Relaxed structures: Ge0.875Sn0.125/Si0.34375Ge0.5625Sn0.09375 on Ge(001)

Each layer is strained to the substrate's lattice, and an alloy is one quasirandom cell.

A superlattice of the two layers (Ge70Si16Sn10), relaxed in r2SCAN:
96
Lattice="7.9903 0 0 0 7.9903 0 0 0 34.5345" pbc="T T T"
Ge 3.997 4.032 0.708
Ge 7.983 4.065 0.719
Ge 3.986 7.964 0.749
Ge 0.006 7.929 0.818
Ge 1.99 4.066 2.114
Ge 5.997 4.023 2.162
Ge 2.005 7.93 2.203
Ge 5.984 7.967 2.199
Ge 1.92 2.036 3.459
Ge 6.07 2.007 3.564
Ge 2.021 5.958 3.651
Ge 5.971 5.986 3.655
Ge 0.051 2.024 5.01
Sn 3.945 2.022 5.037
Ge 0.014 5.972 5.037
Ge 3.983 5.96 5.118
Ge 0.101 7.989 6.404
Ge 0.024 4.004 6.497
Ge 3.875 7.922 6.536
Ge 3.982 4.05 6.631
Sn 6.023 0.058 7.936
Ge 6.033 3.967 7.945
Ge 1.966 4.028 8.021
Ge 1.948 7.954 8.014
Ge 1.917 2 9.393
Ge 6.087 2.103 9.471
Ge 1.976 5.986 9.519
Sn 5.986 5.918 9.613
Ge 0.028 2.034 10.941
Sn 3.982 2.018 10.963
Ge 0.106 5.965 11.054
Ge 3.869 5.975 11.093
Ge 0.022 0.016 12.358
Ge 0.049 3.985 12.461
Ge 3.973 7.939 12.528
Ge 3.946 4.046 12.574
Ge 6.061 7.963 13.834
Ge 1.927 0.018 13.879
Ge 6.028 4.026 13.89
Ge 1.959 3.985 13.984
Ge 6.106 1.974 15.244
Ge 1.889 1.962 15.348
Ge 1.946 6.035 15.328
Ge 6.044 6.022 15.336
Ge 3.983 6.092 16.672
Sn 4.031 1.875 16.761
Ge 0.014 6.003 16.818
Ge 7.959 1.981 16.851
Ge -0.001 4.02 18.259
Sn 4 4.105 18.275
Ge 4.008 7.85 18.35
Ge 7.97 7.956 18.292
Si 6.004 7.834 19.682
Ge 1.915 4.034 19.768
Ge 6.083 4.134 19.763
Ge 1.978 7.935 19.764
Sn 5.973 1.945 21.14
Ge 2.003 2.015 21.144
Si 1.981 5.964 21.173
Si 6.005 6.033 21.193
Si 3.973 6 22.493
Ge 0.088 2.03 22.638
Si 3.887 1.985 22.606
Ge 0.016 5.964 22.57
Ge 4.009 4.012 23.939
Ge 0.133 7.978 23.939
Si 3.86 7.967 23.853
Si 7.977 4.007 24.017
Sn 5.961 0 25.322
Si 2.033 7.973 25.336
Ge 1.991 4.009 25.367
Si 6.001 3.994 25.359
Ge 2.026 1.95 26.749
Ge 2.025 6.036 26.741
Ge 5.98 2.097 26.831
Ge 5.982 5.89 26.823
Si 3.986 1.928 28.148
Si 3.972 6.047 28.118
Ge 0.025 2.004 28.23
Ge 0.043 5.983 28.192
Ge 4.014 7.963 29.548
Sn 3.941 4.003 29.612
Ge 7.978 7.964 29.633
Ge 0.061 4.018 29.655
Si 5.972 7.884 30.956
Ge 2.023 7.963 31.045
Ge 6.072 4.111 31.052
Ge 1.929 4.016 31.213
Si 5.968 6.049 32.43
Ge 2.009 1.958 32.539
Sn 5.984 1.952 32.47
Si 2.019 6.029 32.502
Si 4.01 6.014 33.82
Ge 7.97 6.048 33.802
Ge 0.07 1.96 34.003
Si 3.922 1.989 33.963
